Relaxed structures from a DFT study of an adlayer of CH3 on Mo/N-terminated β-Mo2N(001)

They can include metastable forms and reference structures, such as a clean host or a free molecule. Learned potentials proposed many of the starting structures, and made any amorphous part.

A slab (C13H39Mo72N36), relaxed in rev-vdW-DF2 with the first 72 atoms held:
160
Lattice="12.0037 0 0 -3.0009 9.0027 0 0 0 27.5" pbc="T T F"
Mo 1.511 1.5 6
Mo 7.512 1.5 6
Mo -1.49 4.501 6
Mo 4.511 4.501 6
Mo 1.51 7.502 6
Mo 7.512 7.502 6
N 0.01 0 6.094
N 6.012 0 6.094
N 3.011 3.001 6.094
N 9.013 3.001 6.094
N 0.01 6.002 6.094
N 6.012 6.002 6.094
Mo 4.511 1.5 6.189
Mo 10.513 1.5 6.189
Mo 1.511 4.501 6.189
Mo 7.512 4.501 6.189
Mo -1.49 7.502 6.189
Mo 4.511 7.502 6.189
Mo 3.011 0 7.997
Mo 9.013 0 7.997
Mo 0.01 3.001 7.997
Mo 6.012 3.001 7.997
Mo 3.011 6.002 7.997
Mo 9.013 6.002 7.997
N 1.511 1.5 8.091
N 7.512 1.5 8.091
N -1.49 4.501 8.091
N 4.511 4.501 8.091
N 1.51 7.502 8.091
N 7.512 7.502 8.091
Mo 0.01 0 8.185
Mo 6.012 0 8.185
Mo 3.011 3.001 8.185
Mo 9.013 3.001 8.185
Mo 0.01 6.002 8.185
Mo 6.012 6.002 8.185
Mo 4.511 1.5 9.993
Mo 10.513 1.5 9.993
Mo 1.511 4.501 9.993
Mo 7.512 4.501 9.993
Mo -1.49 7.502 9.993
Mo 4.511 7.502 9.993
N 3.011 0 10.088
N 9.013 0 10.088
N 0.01 3.001 10.088
N 6.012 3.001 10.088
N 3.011 6.002 10.088
N 9.013 6.002 10.088
Mo 1.511 1.5 10.182
Mo 7.512 1.5 10.182
Mo -1.49 4.501 10.182
Mo 4.511 4.501 10.182
Mo 1.51 7.502 10.182
Mo 7.512 7.502 10.182
Mo 0.01 0 11.99
Mo 6.012 0 11.99
Mo 3.011 3.001 11.99
Mo 9.013 3.001 11.99
Mo 0.01 6.002 11.99
Mo 6.012 6.002 11.99
N 4.511 1.5 12.084
N 10.513 1.5 12.084
N 1.511 4.501 12.084
N 7.512 4.501 12.084
N -1.49 7.502 12.084
N 4.511 7.502 12.084
Mo 3.011 0 12.178
Mo 9.013 0 12.178
Mo 0.01 3.001 12.178
Mo 6.012 3.001 12.178
Mo 3.011 6.002 12.178
Mo 9.013 6.002 12.178
N 2.978 2.995 14.048
Mo 4.507 4.544 13.991
N 0.027 5.965 14.036
N 5.982 6.017 13.978
Mo 1.548 7.492 13.966
Mo 1.486 1.522 14.08
Mo 7.513 1.488 14.079
N 8.986 2.98 14.138
Mo 7.472 7.482 14.061
N -2.987 8.986 14.069
N 3.007 8.977 14.08
Mo 4.476 1.42 14.22
Mo 10.472 1.492 14.203
Mo 10.512 4.463 14.154
Mo -1.472 7.486 14.205
Mo 1.547 4.516 14.273
Mo 7.533 4.519 14.26
Mo 4.511 7.51 14.333
Mo 2.964 0.032 15.815
Mo 5.688 2.919 15.985
N 4.418 4.588 16.035
Mo 0.13 6.185 16.017
Mo 9.134 6.208 16.028
Mo 0.008 0.217 16.063
Mo 3.018 2.823 16.079
H 8.002 4.632 16.134
Mo 6.123 5.912 16.098
Mo 2.943 5.992 16.088
N 7.563 7.53 16.137
Mo 6.064 8.964 16.054
N 7.206 1.313 16.204
N -1.228 4.717 16.224
Mo 0.167 3.01 16.257
Mo 9.473 3.183 16.33
Mo 2.754 8.789 16.264
N 1.647 1.336 17.014
N 1.306 7.473 17.036
C 7.667 2.287 17.14
C 10.82 1.554 17.192
H 9.645 1.517 17.27
H 7.025 3.248 17.279
C 4.512 2.657 17.916
H 3.45 3.019 18.075
C 9.362 6.837 18.139
H 7.695 1.92 18.169
C 3.115 5.604 18.225
H 10.99 1.415 18.28
C 6.303 5.627 18.267
C 5.99 8.663 18.253
C 5.947 0.044 18.44
H 4.568 1.681 18.385
C 0.468 3.625 18.356
H 0.07 6.404 18.383
C 0.782 7.262 18.386
H 8.894 7.81 18.369
C 1.682 0.995 18.461
H 5.041 3.391 18.541
C 9.388 3.676 18.513
H 0.187 4.671 18.51
H 3.849 4.85 18.475
H 5.298 7.847 18.463
H 6.601 4.617 18.586
H 2.155 5.285 18.634
H -1.636 6.849 18.562
H 6.979 8.374 18.622
H -1.409 8.913 18.594
H 6.495 0.94 18.746
H 1.506 3.508 18.687
H 8.794 6.09 18.705
H 7.04 6.319 18.677
H 3.425 6.534 18.716
H 0.22 8.131 18.738
H 8.668 0.537 18.831
H 8.401 4.07 18.789
H 10.137 4.418 18.796
H 5.357 5.847 18.769
H 2.612 1.327 18.946
H 3.49 8.193 18.862
H 4.989 0.083 18.971
H 0.853 1.44 19.022
H -0.175 3.044 19.03
H 9.553 2.768 19.115
H 1.537 7.009 19.135
H 8.806 8.305 20.843
H 10.755 0.753 20.86
C 11.525 0.198 21.411
H 0.401 0.836 21.559
H 8.123 8.902 22.386

A slab (C13H39Mo72N36), relaxed in rev-vdW-DF2 with the first 72 atoms held:
160
Lattice="12.0037 0 0 -3.0009 9.0027 0 0 0 27.5" pbc="T T F"
Mo 1.511 1.5 6
Mo 7.512 1.5 6
Mo -1.49 4.501 6
Mo 4.511 4.501 6
Mo 1.51 7.502 6
Mo 7.512 7.502 6
N 0.01 0 6.094
N 6.012 0 6.094
N 3.011 3.001 6.094
N 9.013 3.001 6.094
N 0.01 6.002 6.094
N 6.012 6.002 6.094
Mo 4.511 1.5 6.189
Mo 10.513 1.5 6.189
Mo 1.511 4.501 6.189
Mo 7.512 4.501 6.189
Mo -1.49 7.502 6.189
Mo 4.511 7.502 6.189
Mo 3.011 0 7.997
Mo 9.013 0 7.997
Mo 0.01 3.001 7.997
Mo 6.012 3.001 7.997
Mo 3.011 6.002 7.997
Mo 9.013 6.002 7.997
N 1.511 1.5 8.091
N 7.512 1.5 8.091
N -1.49 4.501 8.091
N 4.511 4.501 8.091
N 1.51 7.502 8.091
N 7.512 7.502 8.091
Mo 0.01 0 8.185
Mo 6.012 0 8.185
Mo 3.011 3.001 8.185
Mo 9.013 3.001 8.185
Mo 0.01 6.002 8.185
Mo 6.012 6.002 8.185
Mo 4.511 1.5 9.993
Mo 10.513 1.5 9.993
Mo 1.511 4.501 9.993
Mo 7.512 4.501 9.993
Mo -1.49 7.502 9.993
Mo 4.511 7.502 9.993
N 3.011 0 10.088
N 9.013 0 10.088
N 0.01 3.001 10.088
N 6.012 3.001 10.088
N 3.011 6.002 10.088
N 9.013 6.002 10.088
Mo 1.511 1.5 10.182
Mo 7.512 1.5 10.182
Mo -1.49 4.501 10.182
Mo 4.511 4.501 10.182
Mo 1.51 7.502 10.182
Mo 7.512 7.502 10.182
Mo 0.01 0 11.99
Mo 6.012 0 11.99
Mo 3.011 3.001 11.99
Mo 9.013 3.001 11.99
Mo 0.01 6.002 11.99
Mo 6.012 6.002 11.99
N 4.511 1.5 12.084
N 10.513 1.5 12.084
N 1.511 4.501 12.084
N 7.512 4.501 12.084
N -1.49 7.502 12.084
N 4.511 7.502 12.084
Mo 3.011 0 12.178
Mo 9.013 0 12.178
Mo 0.01 3.001 12.178
Mo 6.012 3.001 12.178
Mo 3.011 6.002 12.178
Mo 9.013 6.002 12.178
Mo -1.43 4.457 13.921
Mo 7.548 7.444 13.851
Mo 1.455 7.618 13.872
N -2.997 8.996 14.039
Mo 1.438 1.535 14.05
Mo 7.411 1.55 14.088
N 2.987 3.002 14.082
N 8.989 3 14.079
Mo 4.542 4.448 14.092
N 5.894 6.041 14.094
Mo 4.529 1.483 14.241
Mo 10.568 1.523 14.192
Mo 7.5 4.44 14.18
Mo 1.518 4.59 14.204
N -0.013 6.001 14.173
Mo -1.395 7.571 14.205
N 3.045 8.972 14.234
Mo 4.21 7.22 14.618
Mo 6.047 8.887 15.666
Mo 8.992 5.935 15.777
N 7.584 7.523 15.889
Mo 2.832 0.041 15.963
Mo -0.118 2.668 16.036
N 10.344 4.27 15.99
Mo 2.742 2.853 16.087
Mo 6.42 5.848 16.125
Mo 1.298 6.815 16.05
Mo 0.09 0.014 16.155
Mo 8.831 2.741 16.164
Mo 5.84 3.034 16.217
N 3.182 7.245 16.42
Mo 6.591 0.269 16.537
H 0.057 5.214 16.645
Mo 3.711 5.365 16.812
H -1.343 6.273 16.764
C -1.036 5.168 16.915
N 1.446 1.398 17.148
H 1.34 3.547 17.434
N 7.334 2.168 17.452
N 5.486 4.728 17.599
C 4.116 2.32 17.703
C 5.525 8.487 17.687
H 5.237 2.217 17.818
C 8.342 5.598 17.834
H 3.858 1.282 17.922
C 10.188 2.499 17.941
C 2.014 4.35 17.857
H 5.68 7.415 17.91
C 0.029 7.815 17.876
H -0.692 2.614 17.988
H -1.138 4.933 17.982
H 1.26 5.125 18.042
H 8.345 4.542 18.113
H -0.99 7.503 18.133
H 4.481 8.607 18.125
H 7.384 6.035 18.175
H 0.674 6.96 18.194
H 7.729 7.88 18.323
C 8.588 8.541 18.263
H 9.136 0.084 18.369
H 10.018 1.595 18.524
H 9.058 6.131 18.475
C 1.493 1.472 18.635
H 3.883 2.932 18.586
H 9.891 3.365 18.556
H 0.327 8.597 18.582
C 5.797 0.033 18.737
H 2.179 8.15 18.69
H 2.317 3.992 18.847
H -2.588 8.035 18.785
H 11.357 0.42 18.867
C 7.509 2.202 18.908
C 3.472 6.055 18.945
H 2.338 2.055 19
C 5.827 4.691 19.022
H 1.578 0.482 19.089
H 5.184 0.861 19.095
H 0.595 1.939 19.063
H 2.469 6.45 19.129
H 8.095 3.07 19.237
H 6.842 4.357 19.195
H 4.193 6.844 19.186
H 8.053 1.32 19.267
H 6.553 2.232 19.439
H 5.736 5.683 19.486
H 3.533 8.85 19.531
H 5.154 4.013 19.567
H 3.609 5.232 19.654

A slab (C14H42Mo72N36), relaxed in rev-vdW-DF2 with the first 72 atoms held:
164
Lattice="12.0037 0 0 -3.0009 9.0027 0 0 0 27.5" pbc="T T F"
Mo 1.511 1.5 6
Mo 7.512 1.5 6
Mo -1.49 4.501 6
Mo 4.511 4.501 6
Mo 1.51 7.502 6
Mo 7.512 7.502 6
N 0.01 0 6.094
N 6.012 0 6.094
N 3.011 3.001 6.094
N 9.013 3.001 6.094
N 0.01 6.002 6.094
N 6.012 6.002 6.094
Mo 4.511 1.5 6.189
Mo 10.513 1.5 6.189
Mo 1.511 4.501 6.189
Mo 7.512 4.501 6.189
Mo -1.49 7.502 6.189
Mo 4.511 7.502 6.189
Mo 3.011 0 7.997
Mo 9.013 0 7.997
Mo 0.01 3.001 7.997
Mo 6.012 3.001 7.997
Mo 3.011 6.002 7.997
Mo 9.013 6.002 7.997
N 1.511 1.5 8.091
N 7.512 1.5 8.091
N -1.49 4.501 8.091
N 4.511 4.501 8.091
N 1.51 7.502 8.091
N 7.512 7.502 8.091
Mo 0.01 0 8.185
Mo 6.012 0 8.185
Mo 3.011 3.001 8.185
Mo 9.013 3.001 8.185
Mo 0.01 6.002 8.185
Mo 6.012 6.002 8.185
Mo 4.511 1.5 9.993
Mo 10.513 1.5 9.993
Mo 1.511 4.501 9.993
Mo 7.512 4.501 9.993
Mo -1.49 7.502 9.993
Mo 4.511 7.502 9.993
N 3.011 0 10.088
N 9.013 0 10.088
N 0.01 3.001 10.088
N 6.012 3.001 10.088
N 3.011 6.002 10.088
N 9.013 6.002 10.088
Mo 1.511 1.5 10.182
Mo 7.512 1.5 10.182
Mo -1.49 4.501 10.182
Mo 4.511 4.501 10.182
Mo 1.51 7.502 10.182
Mo 7.512 7.502 10.182
Mo 0.01 0 11.99
Mo 6.012 0 11.99
Mo 3.011 3.001 11.99
Mo 9.013 3.001 11.99
Mo 0.01 6.002 11.99
Mo 6.012 6.002 11.99
N 4.511 1.5 12.084
N 10.513 1.5 12.084
N 1.511 4.501 12.084
N 7.512 4.501 12.084
N -1.49 7.502 12.084
N 4.511 7.502 12.084
Mo 3.011 0 12.178
Mo 9.013 0 12.178
Mo 0.01 3.001 12.178
Mo 6.012 3.001 12.178
Mo 3.011 6.002 12.178
Mo 9.013 6.002 12.178
Mo 1.464 1.58 13.947
N 9.046 2.991 14.034
Mo -1.478 4.496 13.969
Mo 4.513 4.52 13.971
Mo 7.525 7.439 13.968
N 6.032 0.035 14.051
Mo 7.577 1.503 14.145
N 2.999 3.034 14.101
N 0.011 6.029 14.097
N 6.008 6.038 14.122
Mo 1.542 7.491 14.077
N 0.031 0.005 14.238
Mo 10.643 1.497 14.171
Mo 4.577 1.619 14.185
Mo 7.479 4.552 14.23
Mo -1.527 7.503 14.178
Mo 4.545 7.54 14.237
Mo 1.447 4.518 14.257
Mo 3.091 0.035 15.681
Mo 8.986 5.75 15.905
Mo 3.074 6.017 15.872
Mo 5.968 2.964 15.962
Mo 0.05 3.152 15.96
N -1.383 4.536 16.033
N 4.668 4.622 16.027
N 1.682 1.7 16.058
Mo 8.965 2.858 16.054
Mo 2.775 8.821 16.094
N 7.262 1.453 16.216
Mo 8.083 8.196 16.227
Mo 3.058 3.286 16.255
Mo 0.159 6.31 16.262
Mo 6.049 6.181 16.388
H -1.664 8.66 16.471
C 1.174 0.704 16.927
Mo 5.48 8.928 16.938
H 0.039 0.804 16.998
N 1.028 8.14 17.224
H 10.267 2.257 17.318
H 1.946 5.814 17.497
H -1.439 7.279 17.457
C 3.637 7.456 17.536
H 8.005 5.197 17.645
C 2.494 4.824 17.689
C 9.495 7.252 17.702
C 8.535 4.205 17.766
H 4.751 7.424 17.792
N 6.875 7.589 17.759
C 9.579 1.523 17.884
H 1.592 4.232 17.852
H 3.225 8.453 17.943
H 1.533 0.736 17.961
C 5.937 2.473 18.103
H 3.518 1.43 18.212
H 5.432 1.504 18.182
C 3.108 2.432 18.281
C -0.029 2.989 18.283
H 4.826 4.664 18.324
H 9.352 6.359 18.309
H 10.41 0.99 18.363
H 6.967 2.287 18.396
H 7.768 3.715 18.368
H 9.433 4.335 18.381
C 5.561 5.45 18.434
H 3.349 6.886 18.431
H -2.627 8.068 18.43
H -0.93 5.122 18.487
C -0.174 5.904 18.473
H 0.075 1.949 18.619
H 3.047 4.94 18.626
H 9.087 2.081 18.687
H 2.098 2.367 18.691
H -1.002 3.314 18.662
C 1.063 8.337 18.678
H 5.482 3.144 18.823
H 0.681 3.555 18.894
H 6.442 5.046 18.944
H 4.673 0.202 18.971
H 3.698 3 19.005
H 0.686 5.543 19.047
H -0.584 6.739 19.043
H 5.141 6.199 19.117
H 0.056 8.51 19.09
C 7.935 0.119 19.223
H 1.479 7.465 19.201
C 7.234 7.47 19.17
H 7.111 0.827 19.338
H 7.866 6.598 19.38
H 7.78 8.37 19.505
H 4.604 8.169 19.663
H 8.775 0.481 19.825
H 6.364 7.38 19.82

A slab (C14H42Mo72N36), relaxed in rev-vdW-DF2 with the first 72 atoms held:
164
Lattice="12.0037 0 0 -3.0009 9.0027 0 0 0 27.5" pbc="T T F"
Mo 1.511 1.5 6
Mo 7.512 1.5 6
Mo -1.49 4.501 6
Mo 4.511 4.501 6
Mo 1.51 7.502 6
Mo 7.512 7.502 6
N 0.01 0 6.094
N 6.012 0 6.094
N 3.011 3.001 6.094
N 9.013 3.001 6.094
N 0.01 6.002 6.094
N 6.012 6.002 6.094
Mo 4.511 1.5 6.189
Mo 10.513 1.5 6.189
Mo 1.511 4.501 6.189
Mo 7.512 4.501 6.189
Mo -1.49 7.502 6.189
Mo 4.511 7.502 6.189
Mo 3.011 0 7.997
Mo 9.013 0 7.997
Mo 0.01 3.001 7.997
Mo 6.012 3.001 7.997
Mo 3.011 6.002 7.997
Mo 9.013 6.002 7.997
N 1.511 1.5 8.091
N 7.512 1.5 8.091
N -1.49 4.501 8.091
N 4.511 4.501 8.091
N 1.51 7.502 8.091
N 7.512 7.502 8.091
Mo 0.01 0 8.185
Mo 6.012 0 8.185
Mo 3.011 3.001 8.185
Mo 9.013 3.001 8.185
Mo 0.01 6.002 8.185
Mo 6.012 6.002 8.185
Mo 4.511 1.5 9.993
Mo 10.513 1.5 9.993
Mo 1.511 4.501 9.993
Mo 7.512 4.501 9.993
Mo -1.49 7.502 9.993
Mo 4.511 7.502 9.993
N 3.011 0 10.088
N 9.013 0 10.088
N 0.01 3.001 10.088
N 6.012 3.001 10.088
N 3.011 6.002 10.088
N 9.013 6.002 10.088
Mo 1.511 1.5 10.182
Mo 7.512 1.5 10.182
Mo -1.49 4.501 10.182
Mo 4.511 4.501 10.182
Mo 1.51 7.502 10.182
Mo 7.512 7.502 10.182
Mo 0.01 0 11.99
Mo 6.012 0 11.99
Mo 3.011 3.001 11.99
Mo 9.013 3.001 11.99
Mo 0.01 6.002 11.99
Mo 6.012 6.002 11.99
N 4.511 1.5 12.084
N 10.513 1.5 12.084
N 1.511 4.501 12.084
N 7.512 4.501 12.084
N -1.49 7.502 12.084
N 4.511 7.502 12.084
Mo 3.011 0 12.178
Mo 9.013 0 12.178
Mo 0.01 3.001 12.178
Mo 6.012 3.001 12.178
Mo 3.011 6.002 12.178
Mo 9.013 6.002 12.178
Mo 1.534 1.501 14.04
Mo 7.535 1.501 14.04
N 2.994 2.995 14.013
N 8.995 2.995 14.013
Mo -1.486 4.501 13.997
Mo 4.515 4.5 13.997
N 0.004 0.024 14.081
N 6.006 0.025 14.081
N 0.008 6.038 14.123
N 6.009 6.038 14.123
Mo 4.588 1.55 14.206
Mo 10.589 1.549 14.207
Mo 1.429 4.492 14.191
Mo 7.431 4.493 14.192
Mo -1.458 7.544 14.2
Mo 1.477 7.516 14.159
Mo 4.544 7.544 14.2
Mo 7.479 7.516 14.16
Mo 3.053 5.94 15.836
Mo 9.054 5.941 15.837
Mo 0.059 3.01 15.933
Mo 6.061 3.01 15.933
Mo 3.133 3.141 16.032
Mo 9.136 3.142 16.032
N -1.314 4.594 16.018
N 4.688 4.594 16.018
N 1.38 1.548 16.106
N 7.383 1.548 16.105
Mo 2.831 8.7 16.1
Mo 8.836 8.702 16.1
Mo 0.022 6.308 16.297
Mo 6.024 6.307 16.297
Mo 2.923 0.269 16.436
Mo 8.925 0.269 16.434
N 1.256 7.974 17.339
N 7.259 7.975 17.337
C -2.071 7.071 17.381
C 3.93 7.07 17.381
H 4.14 2.778 17.606
H 10.143 2.777 17.605
H 2.077 5.55 17.582
H 8.079 5.549 17.584
H -0.969 7.257 17.571
H 5.032 7.257 17.57
C 2.603 4.556 17.65
C 8.606 4.556 17.651
H -2.328 8.14 17.686
H 3.672 8.139 17.685
C 3.474 1.883 17.855
C 9.477 1.882 17.854
H 1.743 3.969 17.947
H 7.745 3.969 17.947
H -0.141 1.644 18.222
H 5.857 1.645 18.223
C 0.113 2.706 18.167
C 6.114 2.707 18.167
H 3.695 6.583 18.333
H 9.697 6.584 18.332
H 4.205 1.378 18.479
H 10.208 1.379 18.48
H 2.691 2.258 18.51
H 8.693 2.258 18.508
H 3.349 4.59 18.453
H 9.351 4.59 18.454
H -0.925 5.012 18.508
H 5.075 5.015 18.509
C -0.065 5.681 18.498
C 5.937 5.682 18.498
C 2.063 0.139 18.744
C 8.064 0.139 18.74
H 1.066 2.779 18.699
H 7.068 2.778 18.699
H 1.123 0.687 18.779
H 7.126 0.689 18.773
H -0.605 3.25 18.789
H 5.398 3.252 18.788
C 1.628 7.935 18.765
C 7.63 7.937 18.763
H 0.779 5.15 18.94
H 6.78 5.149 18.94
H 2.13 7.003 19.046
H 8.134 7.005 19.045
H 2.298 8.771 19.031
H 8.299 8.773 19.029
H -1.127 8.139 19.142
H 4.873 8.14 19.139
H -0.302 6.499 19.186
H 5.702 6.501 19.185
H 0.769 8.018 19.426
H 6.771 8.019 19.425
H 2.722 0.619 19.472
H 8.723 0.619 19.469

A slab (C14H42Mo72N36), relaxed in rev-vdW-DF2 with the first 72 atoms held:
164
Lattice="12.0037 0 0 -3.0009 9.0027 0 0 0 27.5" pbc="T T F"
Mo 1.511 1.5 6
Mo 7.512 1.5 6
Mo -1.49 4.501 6
Mo 4.511 4.501 6
Mo 1.51 7.502 6
Mo 7.512 7.502 6
N 0.01 0 6.094
N 6.012 0 6.094
N 3.011 3.001 6.094
N 9.013 3.001 6.094
N 0.01 6.002 6.094
N 6.012 6.002 6.094
Mo 4.511 1.5 6.189
Mo 10.513 1.5 6.189
Mo 1.511 4.501 6.189
Mo 7.512 4.501 6.189
Mo -1.49 7.502 6.189
Mo 4.511 7.502 6.189
Mo 3.011 0 7.997
Mo 9.013 0 7.997
Mo 0.01 3.001 7.997
Mo 6.012 3.001 7.997
Mo 3.011 6.002 7.997
Mo 9.013 6.002 7.997
N 1.511 1.5 8.091
N 7.512 1.5 8.091
N -1.49 4.501 8.091
N 4.511 4.501 8.091
N 1.51 7.502 8.091
N 7.512 7.502 8.091
Mo 0.01 0 8.185
Mo 6.012 0 8.185
Mo 3.011 3.001 8.185
Mo 9.013 3.001 8.185
Mo 0.01 6.002 8.185
Mo 6.012 6.002 8.185
Mo 4.511 1.5 9.993
Mo 10.513 1.5 9.993
Mo 1.511 4.501 9.993
Mo 7.512 4.501 9.993
Mo -1.49 7.502 9.993
Mo 4.511 7.502 9.993
N 3.011 0 10.088
N 9.013 0 10.088
N 0.01 3.001 10.088
N 6.012 3.001 10.088
N 3.011 6.002 10.088
N 9.013 6.002 10.088
Mo 1.511 1.5 10.182
Mo 7.512 1.5 10.182
Mo -1.49 4.501 10.182
Mo 4.511 4.501 10.182
Mo 1.51 7.502 10.182
Mo 7.512 7.502 10.182
Mo 0.01 0 11.99
Mo 6.012 0 11.99
Mo 3.011 3.001 11.99
Mo 9.013 3.001 11.99
Mo 0.01 6.002 11.99
Mo 6.012 6.002 11.99
N 4.511 1.5 12.084
N 10.513 1.5 12.084
N 1.511 4.501 12.084
N 7.512 4.501 12.084
N -1.49 7.502 12.084
N 4.511 7.502 12.084
Mo 3.011 0 12.178
Mo 9.013 0 12.178
Mo 0.01 3.001 12.178
Mo 6.012 3.001 12.178
Mo 3.011 6.002 12.178
Mo 9.013 6.002 12.178
Mo 4.512 4.525 13.947
Mo 1.549 7.433 13.921
N 0.027 0.042 14.044
Mo 7.494 1.518 13.988
N 8.975 3.006 14.029
Mo -1.456 4.47 13.997
Mo 7.533 7.468 13.976
N 2.968 2.995 14.149
N -0.016 6.05 14.1
N 6.008 6.054 14.083
N 5.956 0.028 14.179
Mo 10.532 1.521 14.214
Mo 4.599 1.657 14.161
Mo 1.503 4.604 14.223
Mo 7.441 4.552 14.209
Mo 4.516 7.566 14.16
Mo 1.471 1.522 14.328
Mo -1.397 7.663 14.276
Mo 3.029 5.978 15.846
Mo 6.062 3.117 15.937
Mo 9.109 5.869 15.874
N 7.545 1.783 16.037
Mo 9.201 3.186 16.029
N -1.19 4.565 16.015
N 4.581 4.6 15.972
Mo 8.33 8.617 16.042
Mo 1.501 8.681 16
Mo 0.028 2.85 16.122
Mo 6.069 6.247 16.243
Mo 8.741 0.155 16.252
Mo 2.922 3.082 16.251
Mo -0.032 6.303 16.34
H 4.269 7.562 16.556
H 6.512 0.176 16.754
C 3.317 8.091 16.982
Mo 2.134 0.343 17.116
C -2.403 7.374 17.393
N 6.939 7.824 17.377
N 1.394 2.318 17.555
H -1.293 7.394 17.575
N 0.62 7.86 17.635
H -2.664 8.518 17.633
H 4.809 1.095 17.653
H 9.569 2.156 17.766
C 10.668 2.367 17.797
H 3.961 2.601 17.787
C 2.615 4.704 17.758
C 8.665 4.774 17.751
H 3.066 5.751 17.766
C 3.79 1.478 17.854
H 8.405 3.688 17.868
H 1.559 4.84 17.925
H 11.011 1.369 18.097
H 7.714 5.223 18.053
H 3.342 7.966 18.061
C 6.066 3.067 18.19
C 5.41 5.931 18.332
C 8.275 0.692 18.393
H -0.711 4.565 18.402
H 4.734 5.094 18.362
H 9.298 7.019 18.38
H 7.703 1.611 18.45
H 6.083 2.03 18.533
H 9.439 4.954 18.499
C -0.352 5.584 18.457
H 5.172 3.51 18.634
H 10.777 3.047 18.651
H 6.893 3.572 18.696
H 3.089 4.364 18.691
H 4.884 6.816 18.717
C 7.216 7.826 18.815
H 4.686 8.907 18.885
H 9.169 0.832 19.003
H 3.693 1.428 18.95
C 1.25 2.702 18.962
H 6.209 5.696 19.045
H -1.091 6.159 19.03
H 1.997 6.969 18.986
C 1.248 7.772 18.953
H 0.887 3.719 19.098
H 0.546 5.601 19.077
H 7.758 6.923 19.128
H 7.827 8.695 19.101
H 1.76 8.711 19.217
C 1.673 0.008 19.337
H 6.316 7.857 19.429
H 0.525 2.057 19.464
H 2.198 2.614 19.512
H 0.636 0.286 19.572
H -1.242 7.953 19.607
H 0.533 7.567 19.754
H 2.325 0.572 20.018
